Relaxed surfaces of RuIr2Zn9 (P63/mmc)

Miller indices refer to the conventional cell with roughly a = 5.3 Å, c = 13.1 Å. A slab's termination, or an adsorbate's site, needn't be the most stable one. Unless it was free, the lattice is the bulk crystal's, which may come from another functional.

A (0001) slab with C added as an adsorbate (CIr4Ru2Zn18), relaxed in r2SCAN with the first 16 atoms held:
25
Lattice="5.3453 0 0 -2.6726 4.6291 0 0 0 25.4624" pbc="T T F"
Zn 0 1.564 5.888
Zn -1.318 3.847 5.888
Zn 1.318 3.847 5.888
Ir 2.673 1.543 6.195
Ru 0 0 8.048
Zn 2.673 0.018 8.243
Zn 1.351 2.306 8.243
Zn 3.994 2.306 8.243
Zn 0 1.505 10.319
Zn -1.369 3.876 10.319
Zn 1.369 3.876 10.319
Ir 2.673 1.543 10.541
Ir 0 3.086 12.421
Zn 1.304 0.753 12.643
Zn 4.042 0.753 12.643
Zn 2.673 3.124 12.643
Zn -1.315 2.292 14.72
Zn 1.315 2.292 14.72
Ru 0 0.023 14.821
Zn 0 4.551 14.805
Zn 2.673 2.997 16.837
Ir 0 2.872 16.986
Zn 1.273 0.707 17.152
Zn 4.072 0.707 17.152
C 0 4.248 18.145

A (0001) slab with C added as an adsorbate (CIr4Ru2Zn18), relaxed in r2SCAN with the first 16 atoms held:
25
Lattice="5.3453 0 0 -2.6726 4.6291 0 0 0 25.4624" pbc="T T F"
Zn 0 1.564 5.888
Zn -1.318 3.847 5.888
Zn 1.318 3.847 5.888
Ir 2.673 1.543 6.195
Ru 0 0 8.048
Zn 2.673 0.018 8.243
Zn 1.351 2.306 8.243
Zn 3.994 2.306 8.243
Zn 0 1.505 10.319
Zn -1.369 3.876 10.319
Zn 1.369 3.876 10.319
Ir 2.673 1.543 10.541
Ir 0 3.086 12.421
Zn 1.304 0.753 12.643
Zn 4.042 0.753 12.643
Zn 2.673 3.124 12.643
Zn -1.321 2.323 14.716
Zn 1.32 2.346 14.758
Zn 0.019 4.599 14.758
Ru 0.013 0.008 14.86
Zn 1.463 0.845 16.923
Zn 4.195 0.96 17.137
Ir 0.178 3.189 17.056
Zn 2.929 3.153 17.137
C 1.261 3.814 18.301

A (0001) slab with C added as an adsorbate (CIr4Ru2Zn18), relaxed in r2SCAN with the first 16 atoms held:
25
Lattice="5.3453 0 0 -2.6726 4.6291 0 0 0 25.4624" pbc="T T F"
Zn 0 1.564 5.888
Zn -1.318 3.847 5.888
Zn 1.318 3.847 5.888
Ir 2.673 1.543 6.195
Ru 0 0 8.048
Zn 2.673 0.018 8.243
Zn 1.351 2.306 8.243
Zn 3.994 2.306 8.243
Zn 0 1.505 10.319
Zn -1.369 3.876 10.319
Zn 1.369 3.876 10.319
Ir 2.673 1.543 10.541
Ir 0 3.086 12.421
Zn 1.304 0.753 12.643
Zn 4.042 0.753 12.643
Zn 2.673 3.124 12.643
Zn -1.31 2.327 14.763
Zn 1.315 2.327 14.762
Ru -2.671 4.628 14.814
Zn 0.003 4.6 14.763
Zn 1.35 0.774 17.021
Zn 4.006 0.773 17.022
Zn 2.677 3.073 17.021
Ir 0.006 3.083 17.395
C 0.005 3.083 19.097

A (0001) slab with CH3 added as an adsorbate (CH3Ir4Ru2Zn18), relaxed in r2SCAN with the first 16 atoms held:
28
Lattice="5.3453 0 0 -2.6726 4.6291 0 0 0 25.4624" pbc="T T F"
Zn 0 1.564 5.888
Zn -1.318 3.847 5.888
Zn 1.318 3.847 5.888
Ir 2.673 1.543 6.195
Ru 0 0 8.048
Zn 2.673 0.018 8.243
Zn 1.351 2.306 8.243
Zn 3.994 2.306 8.243
Zn 0 1.505 10.319
Zn -1.369 3.876 10.319
Zn 1.369 3.876 10.319
Ir 2.673 1.543 10.541
Ir 0 3.086 12.421
Zn 1.304 0.753 12.643
Zn 4.042 0.753 12.643
Zn 2.673 3.124 12.643
Zn -1.313 2.327 14.727
Zn 1.311 2.327 14.727
Zn -0.001 4.6 14.727
Ru 2.672 4.627 14.92
Ir -0.002 3.084 16.913
Zn 1.358 0.784 17.018
Zn 3.982 0.781 17.018
Zn 2.673 3.056 17.017
C 0.001 3.08 19.085
H -0.123 2.071 19.476
H 0.937 3.474 19.478
H -0.809 3.691 19.48

A (0001) slab with CH3 added as an adsorbate (CH3Ir4Ru2Zn18), relaxed in r2SCAN with the first 16 atoms held:
28
Lattice="5.3453 0 0 -2.6726 4.6291 0 0 0 25.4624" pbc="T T F"
Zn 0 1.564 5.888
Zn -1.318 3.847 5.888
Zn 1.318 3.847 5.888
Ir 2.673 1.543 6.195
Ru 0 0 8.048
Zn 2.673 0.018 8.243
Zn 1.351 2.306 8.243
Zn 3.994 2.306 8.243
Zn 0 1.505 10.319
Zn -1.369 3.876 10.319
Zn 1.369 3.876 10.319
Ir 2.673 1.543 10.541
Ir 0 3.086 12.421
Zn 1.304 0.753 12.643
Zn 4.042 0.753 12.643
Zn 2.673 3.124 12.643
Zn 1.332 2.333 14.736
Zn 0.014 4.616 14.736
Zn 4.004 2.312 14.765
Ru 0.006 0.003 14.857
Ir -0.008 3.081 16.726
Zn 1.397 0.806 17.046
Zn 4.066 0.751 17.221
Zn 2.683 3.146 17.221
C 2.464 4.508 19.057
H 0.692 0.399 19.389
H 4.275 0.388 19.504
H 2.473 3.508 19.504
